Relaxed structures: TiN(001) on Ta2O5(111) (B-type pentoxide structure)

The metal film is strained to fit the substrate, and the learned potential PET-MAD placed it. DFT then relaxed the substrate's upper half and the film's two nearest planes, with the rest of the film rigid.

The substrate's slab alone (60 O and 24 Ta atoms), relaxed in r2SCAN+rVV10:
84
Lattice="6.8346 0 0 -0.9056 14.6507 0 0 0 28.6715" pbc="T T F"
O 2.643 1.044 5.5
O 2.19 8.37 5.5
O 0.061 6.979 5.936
O -0.392 14.304 5.936
O 2.413 4.797 5.952
O 1.961 12.122 5.952
O 0.587 2.85 6.247
O 0.134 10.175 6.247
Ta 2.49 2.67 6.421
O 4.475 2.781 6.409
Ta 2.071 6.576 6.381
Ta 2.038 9.995 6.421
O 4.022 10.106 6.409
Ta 1.618 13.901 6.381
O 3.934 6.971 7.013
O 3.481 14.296 7.013
O 5.806 4.953 7.202
O 5.353 12.278 7.202
Ta 5.79 6.835 7.433
Ta 5.337 14.161 7.433
Ta 5.96 3.128 7.468
Ta 5.508 10.454 7.468
O 1.188 6.394 7.989
O 0.735 13.72 7.989
O 2.382 2.05 8.139
O 1.929 9.376 8.139
O 6.637 1.28 8.318
O 6.184 8.605 8.318
O 0.588 3.772 9.036
O 0.135 11.097 9.036
O 4.845 3.111 9.109
O 4.392 10.436 9.109
O 5.779 6.126 9.492
O 5.326 13.452 9.492
Ta 1.219 1.891 9.84
O 2.915 5.445 9.83
Ta 1.007 5.528 9.813
Ta 0.767 9.217 9.84
O 2.462 12.77 9.83
Ta 0.554 12.854 9.813
O 1.555 0.135 10.263
O 1.102 7.46 10.263
O 4.431 0.711 10.404
O 3.978 8.037 10.404
O 2.63 2.695 10.841
Ta 4.564 2.665 10.828
Ta 4.337 6.291 10.828
Ta 4.073 10.011 10.837
O 2.146 10.061 10.81
Ta 3.897 13.603 10.811
O 6.559 2.115 11.063
O 6.123 9.39 11.175
O 0.643 5.055 11.558
O 4.492 11.731 11.629
O 0.231 12.393 11.568
O 4.919 4.399 11.654
O 5.255 14.179 12.298
O 5.707 6.905 12.359
O 3.114 6.16 12.506
O 2.687 13.422 12.52
O 3.889 9.135 12.66
O 4.502 1.76 12.804
O 1.667 1.221 13.169
Ta 6.537 1.287 13.232
Ta 6.371 5.007 13.216
Ta 6.104 8.684 13.219
Ta 5.981 12.402 13.222
O 6.563 3.196 13.546
O 6.117 10.585 13.478
O 1.132 8.579 13.627
Ta 3.17 1.666 14.099
Ta 2.982 5.568 14.219
Ta 2.608 12.898 14.242
O 0.998 5.481 14.257
Ta 2.983 8.98 14.259
O 0.618 12.82 14.285
O 4.876 5.302 14.4
O 4.481 12.676 14.425
O 2.931 3.436 14.616
O 5 8.566 14.718
O 2.64 10.774 14.665
O 6.189 0.811 14.867
O 3.407 0.02 15.064
O 2.863 7.203 15.142

The substrate's slab alone (60 O and 24 Ta atoms), relaxed in r2SCAN+rVV10:
84
Lattice="6.8346 0 0 -0.9056 14.6507 0 0 0 28.6715" pbc="T T F"
O 2.643 1.044 5.5
O 2.19 8.37 5.5
O 0.061 6.979 5.936
O -0.392 14.304 5.936
O 2.413 4.797 5.952
O 1.961 12.122 5.952
O 0.587 2.85 6.247
O 0.134 10.175 6.247
Ta 2.49 2.67 6.421
O 4.475 2.781 6.409
Ta 2.071 6.576 6.381
Ta 2.038 9.995 6.421
O 4.022 10.106 6.409
Ta 1.618 13.901 6.381
O 3.934 6.971 7.013
O 3.481 14.296 7.013
O 5.806 4.953 7.202
O 5.353 12.278 7.202
Ta 5.79 6.835 7.433
Ta 5.337 14.161 7.433
Ta 5.96 3.128 7.468
Ta 5.508 10.454 7.468
O 1.188 6.394 7.989
O 0.735 13.72 7.989
O 2.382 2.05 8.139
O 1.929 9.376 8.139
O 6.637 1.28 8.318
O 6.184 8.605 8.318
O 0.588 3.772 9.036
O 0.135 11.097 9.036
O 4.845 3.111 9.109
O 4.392 10.436 9.109
O 5.779 6.126 9.492
O 5.326 13.452 9.492
Ta 1.219 1.891 9.84
O 2.915 5.445 9.83
Ta 1.007 5.528 9.813
Ta 0.767 9.217 9.84
O 2.462 12.77 9.83
Ta 0.554 12.854 9.813
O 1.555 0.135 10.263
O 1.102 7.46 10.263
O 4.431 0.711 10.404
O 3.978 8.037 10.404
O 2.602 2.733 10.811
Ta 4.529 2.683 10.839
Ta 4.335 6.288 10.827
Ta 4.076 10.008 10.839
O 2.149 10.059 10.811
Ta 3.883 13.613 10.827
O 6.577 2.06 11.168
O 6.124 9.385 11.168
O 4.949 4.407 11.632
O 0.685 5.067 11.561
O 4.496 11.733 11.632
O 0.232 12.392 11.561
O 5.734 6.898 12.345
O 5.281 14.223 12.345
O 3.158 6.123 12.532
O 2.706 13.448 12.532
O 4.341 1.796 12.663
O 3.889 9.121 12.663
Ta 6.573 1.354 13.222
Ta 6.421 5.06 13.211
Ta 6.12 8.679 13.222
Ta 5.968 12.386 13.211
O 6.568 3.235 13.467
O 6.115 10.56 13.467
O 1.595 1.213 13.639
O 1.142 8.538 13.639
Ta 3.052 5.515 14.249
Ta 2.599 12.84 14.249
Ta 3.457 1.607 14.268
O 1.064 5.409 14.27
Ta 3.004 8.933 14.268
O 0.611 12.735 14.27
O 4.954 5.336 14.426
O 4.501 12.661 14.426
O 5.471 1.205 14.716
O 3.12 3.386 14.707
O 5.019 8.53 14.716
O 2.668 10.711 14.707
O 2.893 7.147 15.161
O 2.441 14.473 15.161

The strained film alone (44 N and 44 Ti atoms), relaxed in r2SCAN+rVV10:
88
Lattice="6.8346 0 0 -0.9056 14.6507 0 0 0 28.6715" pbc="T T F"
N 0.955 0.371 17.304
N 5.222 1.703 17.304
N 2.655 3.035 17.304
N 0.087 4.367 17.304
N 4.354 5.699 17.304
N 1.786 7.03 17.304
N 6.053 8.362 17.304
N 3.486 9.694 17.304
N 0.918 11.026 17.304
N 5.185 12.358 17.304
N 2.617 13.69 17.304
Ti 3.089 1.037 17.458
Ti 0.521 2.369 17.458
Ti 4.788 3.7 17.458
Ti 2.22 5.032 17.458
Ti -0.347 6.364 17.458
Ti 3.92 7.696 17.458
Ti 1.352 9.028 17.458
Ti 5.619 10.36 17.458
Ti 3.051 11.692 17.458
Ti 0.484 13.024 17.458
Ti 4.751 14.356 17.458
N 3.089 1.037 19.436
N 0.521 2.369 19.436
N 4.788 3.701 19.436
N 2.221 5.032 19.436
N -0.347 6.364 19.436
N 3.92 7.696 19.436
N 1.352 9.028 19.436
N 5.619 10.36 19.436
N 3.052 11.692 19.436
N 0.484 13.024 19.436
N 4.751 14.356 19.436
Ti 0.955 0.371 19.464
Ti 5.222 1.703 19.464
Ti 2.655 3.035 19.464
Ti 0.087 4.367 19.464
Ti 4.354 5.699 19.464
Ti 1.786 7.03 19.464
Ti 6.053 8.362 19.464
Ti 3.486 9.694 19.464
Ti 0.918 11.026 19.464
Ti 5.185 12.358 19.464
Ti 2.617 13.69 19.464
N 0.954 0.37 21.554
Ti 3.088 1.036 21.554
N 5.221 1.702 21.554
Ti 0.52 2.368 21.554
N 2.654 3.034 21.554
Ti 4.787 3.7 21.554
N 0.086 4.366 21.554
Ti 2.22 5.032 21.554
N 4.353 5.698 21.554
Ti -0.348 6.364 21.554
N 1.785 7.03 21.554
Ti 3.919 7.696 21.554
N 6.052 8.362 21.554
Ti 1.351 9.028 21.554
N 3.485 9.694 21.554
Ti 5.618 10.36 21.554
N 0.917 11.025 21.554
Ti 3.051 11.691 21.554
N 5.184 12.357 21.554
Ti 0.483 13.023 21.554
N 2.616 13.689 21.554
Ti 4.75 14.355 21.554
Ti 0.954 0.37 23.667
N 3.088 1.036 23.667
Ti 5.221 1.702 23.667
N 0.52 2.368 23.667
Ti 2.654 3.034 23.667
N 4.787 3.7 23.667
Ti 0.086 4.366 23.667
N 2.22 5.032 23.667
Ti 4.353 5.698 23.667
N -0.348 6.364 23.667
Ti 1.785 7.03 23.667
N 3.919 7.696 23.667
Ti 6.052 8.362 23.667
N 1.351 9.028 23.667
Ti 3.485 9.694 23.667
N 5.618 10.36 23.667
Ti 0.917 11.025 23.667
N 3.051 11.691 23.667
Ti 5.184 12.357 23.667
N 0.483 13.023 23.667
Ti 2.616 13.689 23.667
N 4.75 14.355 23.667
